Relaxed surfaces of Ta2N3 (Pnma)

Miller indices refer to the conventional cell with roughly a = 8.2 Å, b = 3.0 Å, c = 8.1 Å. A slab's termination, or an adsorbate's site, needn't be the most stable one. Unless it was free, the lattice is the bulk crystal's, which may come from another functional.

A (101) slab with H added as an adsorbate (1 H, 48 N and 32 Ta atoms), relaxed in RPBE with the first 56 atoms held:
81
Lattice="6.0212 0 0 0 11.6652 0 0 0 26.3301" pbc="T T F"
N 2.258 0.62 6.391
N 5.269 0.62 6.391
N 0.753 9.558 6.691
N 3.763 9.558 6.691
N 2.258 3.385 7.097
N 5.269 3.385 7.097
Ta 0.753 1.812 7.354
Ta 3.763 1.812 7.354
N 2.258 6.232 7.607
N 5.269 6.232 7.607
Ta 0.753 7.776 7.61
Ta 3.763 7.776 7.61
Ta 2.258 10.663 7.585
Ta 5.269 10.663 7.585
Ta 0.753 4.617 8.039
Ta 3.763 4.617 8.039
N 2.258 0.925 8.693
N 5.269 0.925 8.693
N 2.258 8.531 8.824
N 5.269 8.531 8.824
N 0.753 10.633 9.306
N 3.763 10.633 9.306
N 0.753 2.956 9.401
N 3.763 2.956 9.401
N 0.753 5.326 10.072
N 3.763 5.326 10.072
Ta 2.258 6.857 10.1
Ta 5.269 6.857 10.1
Ta 0.753 0.87 10.25
Ta 3.763 0.87 10.25
Ta 2.258 3.858 10.632
Ta 5.269 3.858 10.632
Ta 2.258 9.752 10.678
Ta 5.269 9.752 10.678
N 0.753 8.166 10.992
N 3.763 8.166 10.992
N 2.258 1.831 11.484
N 5.269 1.831 11.484
N 0.753 11.025 11.649
N 3.763 11.025 11.649
N 2.258 6.376 12.182
N 5.269 6.376 12.182
N 0.753 3.905 12.346
N 3.763 3.905 12.346
N 2.258 9.235 12.838
N 5.269 9.235 12.838
Ta 0.753 1.878 13.198
Ta 3.763 1.878 13.198
Ta 0.753 7.648 13.152
Ta 3.763 7.648 13.152
Ta 2.258 4.865 13.58
Ta 5.269 4.865 13.58
Ta 0.753 10.544 13.731
Ta 3.763 10.544 13.731
N 2.258 0.41 13.758
N 5.269 0.41 13.758
N 2.257 2.793 14.431
N 5.269 2.793 14.431
N 2.265 6.772 14.519
N 5.262 6.772 14.519
N 0.753 8.842 15.028
N 3.763 8.853 15.023
N 3.763 4.822 15.144
N 0.753 4.831 15.206
Ta 2.249 1.124 15.776
Ta 5.277 1.124 15.776
Ta 0.753 6.821 16.16
Ta 2.264 9.646 16.211
Ta 5.263 9.646 16.211
N 0.753 11.173 16.204
N 3.763 11.183 16.216
Ta 3.763 6.751 16.253
Ta 2.286 3.912 16.468
Ta 5.241 3.912 16.468
N 3.763 2.374 16.719
N 0.753 2.361 16.751
N 2.254 7.832 17.147
N 5.273 7.832 17.147
N 0.753 5.139 17.511
N 3.763 5.102 17.456
H 0.753 5.308 18.523

A (101) slab with OH added as an adsorbate (1 H, 48 N, 1 O and 32 Ta atoms), relaxed in RPBE with the first 56 atoms held:
82
Lattice="6.0212 0 0 0 11.6652 0 0 0 26.3301" pbc="T T F"
N 2.258 0.62 6.391
N 5.269 0.62 6.391
N 0.753 9.558 6.691
N 3.763 9.558 6.691
N 2.258 3.385 7.097
N 5.269 3.385 7.097
Ta 0.753 1.812 7.354
Ta 3.763 1.812 7.354
N 2.258 6.232 7.607
N 5.269 6.232 7.607
Ta 0.753 7.776 7.61
Ta 3.763 7.776 7.61
Ta 2.258 10.663 7.585
Ta 5.269 10.663 7.585
Ta 0.753 4.617 8.039
Ta 3.763 4.617 8.039
N 2.258 0.925 8.693
N 5.269 0.925 8.693
N 2.258 8.531 8.824
N 5.269 8.531 8.824
N 0.753 10.633 9.306
N 3.763 10.633 9.306
N 0.753 2.956 9.401
N 3.763 2.956 9.401
N 0.753 5.326 10.072
N 3.763 5.326 10.072
Ta 2.258 6.857 10.1
Ta 5.269 6.857 10.1
Ta 0.753 0.87 10.25
Ta 3.763 0.87 10.25
Ta 2.258 3.858 10.632
Ta 5.269 3.858 10.632
Ta 2.258 9.752 10.678
Ta 5.269 9.752 10.678
N 0.753 8.166 10.992
N 3.763 8.166 10.992
N 2.258 1.831 11.484
N 5.269 1.831 11.484
N 0.753 11.025 11.649
N 3.763 11.025 11.649
N 2.258 6.376 12.182
N 5.269 6.376 12.182
N 0.753 3.905 12.346
N 3.763 3.905 12.346
N 2.258 9.235 12.838
N 5.269 9.235 12.838
Ta 0.753 1.878 13.198
Ta 3.763 1.878 13.198
Ta 0.753 7.648 13.152
Ta 3.763 7.648 13.152
Ta 2.258 4.865 13.58
Ta 5.269 4.865 13.58
Ta 0.753 10.544 13.731
Ta 3.763 10.544 13.731
N 2.258 0.41 13.758
N 5.269 0.41 13.758
N 2.259 2.778 14.42
N 5.267 2.778 14.42
N 2.253 6.767 14.507
N 5.274 6.767 14.507
N 0.753 8.882 15.046
N 0.753 4.798 15.137
N 3.763 4.799 15.136
N 3.763 8.905 15.062
Ta 2.275 1.122 15.775
Ta 5.251 1.123 15.775
N 0.753 11.252 15.965
Ta 0.753 6.722 16.235
Ta 3.763 6.727 16.238
Ta 2.209 9.666 16.315
Ta 5.317 9.666 16.315
N 3.763 11.185 16.282
Ta 2.262 3.919 16.486
Ta 5.265 3.919 16.486
N 0.753 2.327 16.713
N 3.763 2.361 16.743
N 2.269 7.747 17.107
N 5.258 7.747 17.107
N 0.753 5.079 17.442
N 3.763 5.084 17.443
O 0.752 9.796 17.922
H 0.753 8.99 18.475

A (013) slab with H added as an adsorbate (1 H, 48 N and 32 Ta atoms), relaxed in RPBE with the first 40 atoms held:
81
Lattice="8.2622 0 0 0 12.2224 0 0 0 21.9341" pbc="T T F"
N 1.478 0.461 5.566
N 2.653 6.572 5.566
Ta 2.645 1.827 6.346
N 3.788 3.569 6.298
Ta 1.486 7.939 6.346
N 0.343 9.68 6.298
Ta 4.206 5.712 6.387
Ta 8.187 11.823 6.387
N 7.161 1.474 6.497
N 5.233 7.585 6.497
N 6.096 4.76 6.741
N 6.297 10.871 6.741
N 1.1 3.352 6.837
N 3.031 9.463 6.837
N 4.382 0.889 6.879
N 8.011 7 6.879
Ta 5.684 2.626 7.176
Ta 8.062 4.919 7.168
Ta 6.709 8.738 7.176
Ta 4.332 11.03 7.168
Ta 0.183 1.908 8.235
Ta 3.949 8.019 8.235
N 2.312 1.757 8.339
N 1.819 7.868 8.339
Ta 2.536 3.886 8.357
N 3.75 5.75 8.359
Ta 1.595 9.997 8.357
N 0.381 11.861 8.359
N 7.247 3.64 8.574
N 5.146 9.751 8.574
N 1.035 5.341 8.846
N 3.096 11.452 8.846
N 6.466 1.103 8.975
N 4.557 3.19 8.984
N 5.927 7.214 8.975
N 7.836 9.301 8.984
Ta 4.307 1.019 9.108
Ta 5.73 5.021 9.147
Ta 8.086 7.13 9.108
Ta 6.664 11.132 9.147
Ta 0.173 3.993 10.323
Ta 2.533 6.078 10.272
Ta 3.955 10.124 10.333
Ta 1.603 12.209 10.289
N 0.424 1.826 10.452
N 2.332 3.899 10.466
N 3.713 7.937 10.452
N 1.791 10.036 10.491
N 7.235 5.782 10.587
N 5.167 11.895 10.588
N 3.11 1.368 10.864
N 1.04 7.461 10.866
Ta 6.653 1.152 11.058
N 6.434 3.27 11.076
N 4.517 5.377 11.065
Ta 5.752 7.239 11.084
N 5.978 9.374 11.09
N 7.883 11.5 11.073
Ta 4.31 3.101 11.175
Ta 8.11 9.198 11.189
Ta 2.728 8.39 12.246
Ta 3.944 0.099 12.263
Ta 1.561 2.405 12.252
Ta 0.214 6.189 12.267
N 5.228 1.675 12.617
N 0.245 4.109 12.556
N 7.198 7.776 12.618
N 3.907 10.232 12.564
N 1.959 0.252 12.699
N 2.178 6.359 12.751
N 3.035 3.542 12.949
Ta 4.067 5.367 13.043
N 1.105 9.548 13.006
Ta 0.041 11.687 13.025
N 7.88 1.455 13.15
Ta 6.716 3.211 13.078
N 4.498 7.568 13.106
Ta 5.671 9.323 13.073
H 0.654 9.069 13.798
N 5.641 4.61 13.912
N 6.863 10.652 13.87

A (013) slab with OH added as an adsorbate (1 H, 48 N, 1 O and 32 Ta atoms), relaxed in RPBE with the first 40 atoms held:
82
Lattice="8.2622 0 0 0 12.2224 0 0 0 21.9341" pbc="T T F"
N 1.478 0.461 5.566
N 2.653 6.572 5.566
Ta 2.645 1.827 6.346
N 3.788 3.569 6.298
Ta 1.486 7.939 6.346
N 0.343 9.68 6.298
Ta 4.206 5.712 6.387
Ta 8.187 11.823 6.387
N 7.161 1.474 6.497
N 5.233 7.585 6.497
N 6.096 4.76 6.741
N 6.297 10.871 6.741
N 1.1 3.352 6.837
N 3.031 9.463 6.837
N 4.382 0.889 6.879
N 8.011 7 6.879
Ta 5.684 2.626 7.176
Ta 8.062 4.919 7.168
Ta 6.709 8.738 7.176
Ta 4.332 11.03 7.168
Ta 0.183 1.908 8.235
Ta 3.949 8.019 8.235
N 2.312 1.757 8.339
N 1.819 7.868 8.339
Ta 2.536 3.886 8.357
N 3.75 5.75 8.359
Ta 1.595 9.997 8.357
N 0.381 11.861 8.359
N 7.247 3.64 8.574
N 5.146 9.751 8.574
N 1.035 5.341 8.846
N 3.096 11.452 8.846
N 6.466 1.103 8.975
N 4.557 3.19 8.984
N 5.927 7.214 8.975
N 7.836 9.301 8.984
Ta 4.307 1.019 9.108
Ta 5.73 5.021 9.147
Ta 8.086 7.13 9.108
Ta 6.664 11.132 9.147
Ta 0.178 3.996 10.326
Ta 2.527 6.1 10.285
Ta 3.951 10.11 10.319
Ta 1.581 12.196 10.327
N 0.429 1.831 10.44
N 3.702 7.934 10.449
N 2.341 3.919 10.454
N 1.796 10.011 10.457
N 7.226 5.783 10.59
N 5.164 11.905 10.585
N 3.136 1.397 10.846
N 1.006 7.499 10.868
N 7.888 11.481 11.05
Ta 6.731 1.052 11.13
N 6.46 3.231 11.107
N 4.521 5.374 11.07
Ta 5.721 7.238 11.068
N 5.943 9.384 11.087
Ta 4.326 3.115 11.219
Ta 8.073 9.283 11.213
Ta 1.547 2.368 12.235
Ta 2.578 8.472 12.242
Ta 3.905 0.086 12.251
Ta 0.19 6.221 12.26
N 0.257 4.135 12.546
N 3.852 10.228 12.536
N 1.936 0.23 12.569
N 5.255 1.628 12.567
N 7.146 7.787 12.59
N 2.161 6.348 12.677
N 3.044 3.522 12.924
Ta 4.058 5.402 13.044
N 1.087 9.626 12.957
N 7.953 1.454 13.125
Ta 6.816 3.176 13.086
N 4.444 7.545 13.138
Ta 5.58 9.29 13.069
Ta 0.225 11.437 13.479
N 6.734 10.654 13.831
N 5.612 4.532 13.851
O 0.865 11.662 15.279
H 0.396 11.301 16.045

A (101) slab with H added as an adsorbate (1 H, 48 N and 32 Ta atoms), relaxed in r2SCAN with the first 56 atoms held:
81
Lattice="5.9621 0 0 0 11.5525 0 0 0 26.2219" pbc="T T F"
N 2.236 0.585 6.395
N 5.217 0.585 6.395
N 0.745 9.451 6.703
N 3.726 9.451 6.703
N 2.236 3.318 7.093
N 5.217 3.318 7.093
Ta 0.745 1.765 7.334
Ta 3.726 1.765 7.334
N 2.236 6.148 7.62
N 5.217 6.148 7.62
Ta 0.745 7.67 7.611
Ta 3.726 7.67 7.611
Ta 2.236 10.526 7.584
Ta 5.217 10.526 7.584
Ta 0.745 4.535 8.03
Ta 3.726 4.535 8.03
N 2.236 0.888 8.669
N 5.217 0.888 8.669
N 2.236 8.445 8.789
N 5.217 8.445 8.789
N 0.745 10.508 9.289
N 3.726 10.508 9.289
N 0.745 2.896 9.379
N 3.726 2.896 9.379
N 0.745 5.251 10.03
N 3.726 5.251 10.03
Ta 2.236 6.774 10.049
Ta 5.217 6.774 10.049
Ta 0.745 0.844 10.21
Ta 3.726 0.844 10.21
Ta 2.236 3.802 10.591
Ta 5.217 3.802 10.591
Ta 2.236 9.636 10.649
Ta 5.217 9.636 10.649
N 0.745 8.068 10.941
N 3.726 8.068 10.941
N 2.236 1.787 11.433
N 5.217 1.787 11.433
N 0.745 10.903 11.608
N 3.726 10.903 11.608
N 2.236 6.277 12.114
N 5.217 6.277 12.114
N 0.745 3.841 12.289
N 3.726 3.841 12.289
N 2.236 9.112 12.78
N 5.217 9.112 12.78
Ta 0.745 1.826 13.131
Ta 3.726 1.826 13.131
Ta 0.745 7.544 13.073
Ta 3.726 7.544 13.073
Ta 2.236 4.784 13.511
Ta 5.217 4.784 13.511
N 2.236 0.377 13.692
N 5.217 0.377 13.692
Ta 0.745 10.406 13.673
Ta 3.726 10.406 13.673
N 2.235 2.744 14.345
N 5.218 2.744 14.345
N 2.243 6.676 14.429
N 5.21 6.676 14.429
N 3.727 8.722 14.949
N 0.745 8.713 14.953
N 3.727 4.747 15.061
N 0.745 4.757 15.122
Ta 2.226 1.095 15.678
Ta 5.227 1.095 15.678
Ta 0.746 6.729 16.056
Ta 3.727 6.666 16.144
Ta 2.242 9.528 16.108
Ta 5.212 9.528 16.108
N 0.746 11.037 16.088
N 3.727 11.046 16.097
Ta 2.264 3.848 16.38
Ta 5.189 3.848 16.38
N 0.746 2.321 16.649
N 3.727 2.332 16.614
N 2.232 7.719 17.028
N 5.221 7.719 17.028
N 3.727 5.025 17.347
N 0.746 5.067 17.402
H 0.746 5.244 18.404

A (101) slab with Cl added as an adsorbate (1 Cl, 48 N and 32 Ta atoms), relaxed in r2SCAN with the first 56 atoms held:
81
Lattice="5.9621 0 0 0 11.5525 0 0 0 26.2219" pbc="T T F"
N 2.236 0.585 6.395
N 5.217 0.585 6.395
N 0.745 9.451 6.703
N 3.726 9.451 6.703
N 2.236 3.318 7.093
N 5.217 3.318 7.093
Ta 0.745 1.765 7.334
Ta 3.726 1.765 7.334
N 2.236 6.148 7.62
N 5.217 6.148 7.62
Ta 0.745 7.67 7.611
Ta 3.726 7.67 7.611
Ta 2.236 10.526 7.584
Ta 5.217 10.526 7.584
Ta 0.745 4.535 8.03
Ta 3.726 4.535 8.03
N 2.236 0.888 8.669
N 5.217 0.888 8.669
N 2.236 8.445 8.789
N 5.217 8.445 8.789
N 0.745 10.508 9.289
N 3.726 10.508 9.289
N 0.745 2.896 9.379
N 3.726 2.896 9.379
N 0.745 5.251 10.03
N 3.726 5.251 10.03
Ta 2.236 6.774 10.049
Ta 5.217 6.774 10.049
Ta 0.745 0.844 10.21
Ta 3.726 0.844 10.21
Ta 2.236 3.802 10.591
Ta 5.217 3.802 10.591
Ta 2.236 9.636 10.649
Ta 5.217 9.636 10.649
N 0.745 8.068 10.941
N 3.726 8.068 10.941
N 2.236 1.787 11.433
N 5.217 1.787 11.433
N 0.745 10.903 11.608
N 3.726 10.903 11.608
N 2.236 6.277 12.114
N 5.217 6.277 12.114
N 0.745 3.841 12.289
N 3.726 3.841 12.289
N 2.236 9.112 12.78
N 5.217 9.112 12.78
Ta 0.745 1.826 13.131
Ta 3.726 1.826 13.131
Ta 0.745 7.544 13.073
Ta 3.726 7.544 13.073
Ta 2.236 4.784 13.511
Ta 5.217 4.784 13.511
N 2.236 0.377 13.692
N 5.217 0.377 13.692
Ta 0.745 10.406 13.673
Ta 3.726 10.406 13.673
N 2.231 2.725 14.337
N 5.221 2.725 14.337
N 2.234 6.673 14.416
N 5.218 6.673 14.416
N 3.726 4.723 15.047
N 0.745 8.755 14.97
N 3.726 8.781 14.988
N 0.745 4.731 15.051
Ta 2.26 1.086 15.684
Ta 5.193 1.086 15.684
N 0.745 11.098 15.838
Ta 0.745 6.642 16.134
Ta 3.726 6.642 16.125
N 3.727 11.053 16.144
Ta 2.198 9.535 16.217
Ta 5.255 9.535 16.218
Ta 2.237 3.856 16.395
Ta 5.215 3.856 16.395
N 0.745 2.279 16.603
N 3.726 2.315 16.636
N 2.242 7.649 16.983
N 5.21 7.649 16.983
N 0.745 5.002 17.327
N 3.726 5.015 17.322
Cl 0.744 9.878 18.328

A (101) slab with Cl added as an adsorbate (1 Cl, 48 N and 32 Ta atoms), relaxed in r2SCAN with the first 56 atoms held:
81
Lattice="5.9621 0 0 0 11.5525 0 0 0 26.2219" pbc="T T F"
N 2.236 0.585 6.395
N 5.217 0.585 6.395
N 0.745 9.451 6.703
N 3.726 9.451 6.703
N 2.236 3.318 7.093
N 5.217 3.318 7.093
Ta 0.745 1.765 7.334
Ta 3.726 1.765 7.334
N 2.236 6.148 7.62
N 5.217 6.148 7.62
Ta 0.745 7.67 7.611
Ta 3.726 7.67 7.611
Ta 2.236 10.526 7.584
Ta 5.217 10.526 7.584
Ta 0.745 4.535 8.03
Ta 3.726 4.535 8.03
N 2.236 0.888 8.669
N 5.217 0.888 8.669
N 2.236 8.445 8.789
N 5.217 8.445 8.789
N 0.745 10.508 9.289
N 3.726 10.508 9.289
N 0.745 2.896 9.379
N 3.726 2.896 9.379
N 0.745 5.251 10.03
N 3.726 5.251 10.03
Ta 2.236 6.774 10.049
Ta 5.217 6.774 10.049
Ta 0.745 0.844 10.21
Ta 3.726 0.844 10.21
Ta 2.236 3.802 10.591
Ta 5.217 3.802 10.591
Ta 2.236 9.636 10.649
Ta 5.217 9.636 10.649
N 0.745 8.068 10.941
N 3.726 8.068 10.941
N 2.236 1.787 11.433
N 5.217 1.787 11.433
N 0.745 10.903 11.608
N 3.726 10.903 11.608
N 2.236 6.277 12.114
N 5.217 6.277 12.114
N 0.745 3.841 12.289
N 3.726 3.841 12.289
N 2.236 9.112 12.78
N 5.217 9.112 12.78
Ta 0.745 1.826 13.131
Ta 3.726 1.826 13.131
Ta 0.745 7.544 13.073
Ta 3.726 7.544 13.073
Ta 2.236 4.784 13.511
Ta 5.217 4.784 13.511
N 2.236 0.377 13.692
N 5.217 0.377 13.692
Ta 0.745 10.406 13.673
Ta 3.726 10.406 13.673
N 2.236 2.725 14.336
N 5.217 2.729 14.34
N 2.236 6.672 14.423
N 5.217 6.673 14.426
N 0.748 4.732 15.049
N 3.724 4.732 15.049
N 0.738 8.763 14.963
N 3.733 8.763 14.963
Ta 2.236 1.086 15.688
Ta 5.217 1.084 15.681
N 0.728 11.064 15.982
N 3.744 11.064 15.981
Ta 0.74 6.639 16.131
Ta 3.731 6.639 16.131
Ta 5.217 9.489 16.133
Ta 2.236 9.543 16.275
Ta 2.237 3.857 16.395
Ta 5.218 3.853 16.391
N 0.745 2.303 16.617
N 3.726 2.304 16.617
N 2.236 7.647 16.964
N 5.217 7.716 17.018
N 0.745 5.025 17.326
N 3.724 5.026 17.325
Cl 2.239 10.205 18.551

A (101) slab (48 N and 32 Ta atoms), relaxed in HSE06+D4 with the first 56 atoms held:
80
Lattice="5.9621 0 0 0 11.5525 0 0 0 26.2219" pbc="T T F"
N 2.236 0.585 6.395
N 5.217 0.585 6.395
N 0.745 9.451 6.703
N 3.726 9.451 6.703
N 2.236 3.318 7.093
N 5.217 3.318 7.093
Ta 0.745 1.765 7.334
Ta 3.726 1.765 7.334
N 2.236 6.148 7.62
N 5.217 6.148 7.62
Ta 0.745 7.67 7.611
Ta 3.726 7.67 7.611
Ta 2.236 10.526 7.584
Ta 5.217 10.526 7.584
Ta 0.745 4.535 8.03
Ta 3.726 4.535 8.03
N 2.236 0.888 8.669
N 5.217 0.888 8.669
N 2.236 8.445 8.789
N 5.217 8.445 8.789
N 0.745 10.508 9.289
N 3.726 10.508 9.289
N 0.745 2.896 9.379
N 3.726 2.896 9.379
N 0.745 5.251 10.03
N 3.726 5.251 10.03
Ta 2.236 6.774 10.049
Ta 5.217 6.774 10.049
Ta 0.745 0.844 10.21
Ta 3.726 0.844 10.21
Ta 2.236 3.802 10.591
Ta 5.217 3.802 10.591
Ta 2.236 9.636 10.649
Ta 5.217 9.636 10.649
N 0.745 8.068 10.941
N 3.726 8.068 10.941
N 2.236 1.787 11.433
N 5.217 1.787 11.433
N 0.745 10.903 11.608
N 3.726 10.903 11.608
N 2.236 6.277 12.114
N 5.217 6.277 12.114
N 0.745 3.841 12.289
N 3.726 3.841 12.289
N 2.236 9.112 12.78
N 5.217 9.112 12.78
Ta 0.745 1.826 13.131
Ta 3.726 1.826 13.131
Ta 0.745 7.544 13.073
Ta 3.726 7.544 13.073
Ta 2.236 4.784 13.511
Ta 5.217 4.784 13.511
N 2.236 0.377 13.692
N 5.217 0.377 13.692
Ta 0.745 10.406 13.673
Ta 3.726 10.406 13.673
N 2.236 2.74 14.324
N 5.217 2.74 14.324
N 2.236 6.668 14.419
N 5.217 6.668 14.419
N 0.745 8.724 14.913
N 3.726 8.724 14.913
N 0.745 4.745 15.02
N 3.726 4.745 15.02
Ta 2.236 1.1 15.657
Ta 5.217 1.1 15.657
Ta 0.745 6.658 16.103
Ta 3.726 6.658 16.103
Ta 2.236 9.507 16.067
Ta 5.217 9.507 16.067
N 0.745 11.018 16.058
N 3.726 11.018 16.058
Ta 2.236 3.858 16.35
Ta 5.217 3.858 16.35
N 0.745 2.321 16.587
N 3.726 2.321 16.587
N 2.236 7.731 16.972
N 5.217 7.731 16.972
N 0.745 5.045 17.274
N 3.726 5.045 17.274

A (101) slab with H added as an adsorbate (1 H, 48 N and 32 Ta atoms), relaxed in HSE06+D4 with the first 56 atoms held:
81
Lattice="5.9621 0 0 0 11.5525 0 0 0 26.2219" pbc="T T F"
N 2.236 0.585 6.395
N 5.217 0.585 6.395
N 0.745 9.451 6.703
N 3.726 9.451 6.703
N 2.236 3.318 7.093
N 5.217 3.318 7.093
Ta 0.745 1.765 7.334
Ta 3.726 1.765 7.334
N 2.236 6.148 7.62
N 5.217 6.148 7.62
Ta 0.745 7.67 7.611
Ta 3.726 7.67 7.611
Ta 2.236 10.526 7.584
Ta 5.217 10.526 7.584
Ta 0.745 4.535 8.03
Ta 3.726 4.535 8.03
N 2.236 0.888 8.669
N 5.217 0.888 8.669
N 2.236 8.445 8.789
N 5.217 8.445 8.789
N 0.745 10.508 9.289
N 3.726 10.508 9.289
N 0.745 2.896 9.379
N 3.726 2.896 9.379
N 0.745 5.251 10.03
N 3.726 5.251 10.03
Ta 2.236 6.774 10.049
Ta 5.217 6.774 10.049
Ta 0.745 0.844 10.21
Ta 3.726 0.844 10.21
Ta 2.236 3.802 10.591
Ta 5.217 3.802 10.591
Ta 2.236 9.636 10.649
Ta 5.217 9.636 10.649
N 0.745 8.068 10.941
N 3.726 8.068 10.941
N 2.236 1.787 11.433
N 5.217 1.787 11.433
N 0.745 10.903 11.608
N 3.726 10.903 11.608
N 2.236 6.277 12.114
N 5.217 6.277 12.114
N 0.745 3.841 12.289
N 3.726 3.841 12.289
N 2.236 9.112 12.78
N 5.217 9.112 12.78
Ta 0.745 1.826 13.131
Ta 3.726 1.826 13.131
Ta 0.745 7.544 13.073
Ta 3.726 7.544 13.073
Ta 2.236 4.784 13.511
Ta 5.217 4.784 13.511
N 2.236 0.377 13.692
N 5.217 0.377 13.692
Ta 0.745 10.406 13.673
Ta 3.726 10.406 13.673
N 2.234 2.749 14.331
N 5.219 2.749 14.331
N 2.242 6.672 14.417
N 5.211 6.672 14.417
N 0.745 8.705 14.935
N 3.727 8.713 14.931
N 3.727 4.747 15.031
N 0.745 4.758 15.095
Ta 2.227 1.099 15.649
Ta 5.226 1.099 15.649
Ta 0.746 6.73 16.023
N 0.746 11.022 16.046
Ta 3.727 6.664 16.106
Ta 2.242 9.522 16.068
Ta 5.211 9.522 16.068
N 3.727 11.03 16.055
Ta 2.265 3.844 16.342
Ta 5.189 3.844 16.342
N 0.746 2.327 16.611
N 3.727 2.339 16.578
N 2.232 7.719 16.982
N 5.222 7.719 16.982
N 3.727 5.03 17.295
N 0.746 5.068 17.354
H 0.746 5.249 18.354

A (101) slab with Cl added as an adsorbate (1 Cl, 48 N and 32 Ta atoms), relaxed in HSE06+D4 with the first 56 atoms held:
81
Lattice="5.9621 0 0 0 11.5525 0 0 0 26.2219" pbc="T T F"
N 2.236 0.585 6.395
N 5.217 0.585 6.395
N 0.745 9.451 6.703
N 3.726 9.451 6.703
N 2.236 3.318 7.093
N 5.217 3.318 7.093
Ta 0.745 1.765 7.334
Ta 3.726 1.765 7.334
N 2.236 6.148 7.62
N 5.217 6.148 7.62
Ta 0.745 7.67 7.611
Ta 3.726 7.67 7.611
Ta 2.236 10.526 7.584
Ta 5.217 10.526 7.584
Ta 0.745 4.535 8.03
Ta 3.726 4.535 8.03
N 2.236 0.888 8.669
N 5.217 0.888 8.669
N 2.236 8.445 8.789
N 5.217 8.445 8.789
N 0.745 10.508 9.289
N 3.726 10.508 9.289
N 0.745 2.896 9.379
N 3.726 2.896 9.379
N 0.745 5.251 10.03
N 3.726 5.251 10.03
Ta 2.236 6.774 10.049
Ta 5.217 6.774 10.049
Ta 0.745 0.844 10.21
Ta 3.726 0.844 10.21
Ta 2.236 3.802 10.591
Ta 5.217 3.802 10.591
Ta 2.236 9.636 10.649
Ta 5.217 9.636 10.649
N 0.745 8.068 10.941
N 3.726 8.068 10.941
N 2.236 1.787 11.433
N 5.217 1.787 11.433
N 0.745 10.903 11.608
N 3.726 10.903 11.608
N 2.236 6.277 12.114
N 5.217 6.277 12.114
N 0.745 3.841 12.289
N 3.726 3.841 12.289
N 2.236 9.112 12.78
N 5.217 9.112 12.78
Ta 0.745 1.826 13.131
Ta 3.726 1.826 13.131
Ta 0.745 7.544 13.073
Ta 3.726 7.544 13.073
Ta 2.236 4.784 13.511
Ta 5.217 4.784 13.511
N 2.236 0.377 13.692
N 5.217 0.377 13.692
Ta 0.745 10.406 13.673
Ta 3.726 10.406 13.673
N 2.228 2.724 14.325
N 5.225 2.724 14.325
N 2.235 6.669 14.404
N 5.217 6.669 14.404
N 0.745 8.743 14.948
N 0.745 4.734 15.018
N 3.726 4.719 15.012
N 3.726 8.77 14.964
Ta 2.269 1.08 15.661
Ta 5.184 1.08 15.661
N 0.745 11.085 15.809
Ta 0.745 6.64 16.101
Ta 3.726 6.637 16.091
N 3.727 11.038 16.103
Ta 2.198 9.523 16.171
Ta 5.255 9.524 16.172
Ta 2.234 3.845 16.355
Ta 5.217 3.846 16.356
N 0.745 2.278 16.563
N 3.726 2.313 16.6
N 2.243 7.642 16.939
N 5.209 7.642 16.939
N 0.745 4.99 17.275
N 3.726 5.01 17.266
Cl 0.744 9.85 18.263

A (101) slab with O added as an adsorbate (48 N, 1 O and 32 Ta atoms), relaxed in RPBE with the first 56 atoms held:
81
Lattice="6.0212 0 0 0 11.6652 0 0 0 26.3301" pbc="T T F"
N 2.258 0.62 6.391
N 5.269 0.62 6.391
N 0.753 9.558 6.691
N 3.763 9.558 6.691
N 2.258 3.385 7.097
N 5.269 3.385 7.097
Ta 0.753 1.812 7.354
Ta 3.763 1.812 7.354
N 2.258 6.232 7.607
N 5.269 6.232 7.607
Ta 0.753 7.776 7.61
Ta 3.763 7.776 7.61
Ta 2.258 10.663 7.585
Ta 5.269 10.663 7.585
Ta 0.753 4.617 8.039
Ta 3.763 4.617 8.039
N 2.258 0.925 8.693
N 5.269 0.925 8.693
N 2.258 8.531 8.824
N 5.269 8.531 8.824
N 0.753 10.633 9.306
N 3.763 10.633 9.306
N 0.753 2.956 9.401
N 3.763 2.956 9.401
N 0.753 5.326 10.072
N 3.763 5.326 10.072
Ta 2.258 6.857 10.1
Ta 5.269 6.857 10.1
Ta 0.753 0.87 10.25
Ta 3.763 0.87 10.25
Ta 2.258 3.858 10.632
Ta 5.269 3.858 10.632
Ta 2.258 9.752 10.678
Ta 5.269 9.752 10.678
N 0.753 8.166 10.992
N 3.763 8.166 10.992
N 2.258 1.831 11.484
N 5.269 1.831 11.484
N 0.753 11.025 11.649
N 3.763 11.025 11.649
N 2.258 6.376 12.182
N 5.269 6.376 12.182
N 0.753 3.905 12.346
N 3.763 3.905 12.346
N 2.258 9.235 12.838
N 5.269 9.235 12.838
Ta 0.753 1.878 13.198
Ta 3.763 1.878 13.198
Ta 0.753 7.648 13.152
Ta 3.763 7.648 13.152
Ta 2.258 4.865 13.58
Ta 5.269 4.865 13.58
Ta 0.753 10.544 13.731
Ta 3.763 10.544 13.731
N 2.258 0.41 13.758
N 5.269 0.41 13.758
N 2.258 2.776 14.415
N 5.269 2.776 14.415
N 2.243 6.77 14.498
N 5.284 6.77 14.498
N 0.753 4.793 15.142
N 3.763 4.796 15.128
N 0.753 8.926 15.067
N 3.763 8.926 15.061
Ta 2.28 1.118 15.777
Ta 5.247 1.119 15.777
N 0.752 11.295 15.914
Ta 3.763 6.725 16.221
Ta 0.753 6.711 16.263
N 3.763 11.194 16.303
Ta 2.166 9.67 16.415
Ta 5.36 9.671 16.415
Ta 2.263 3.918 16.49
Ta 5.264 3.918 16.49
N 0.753 2.317 16.705
N 3.763 2.363 16.739
N 2.273 7.714 17.091
N 5.254 7.714 17.09
N 3.764 5.076 17.434
N 0.753 5.057 17.452
O 0.753 9.734 17.809
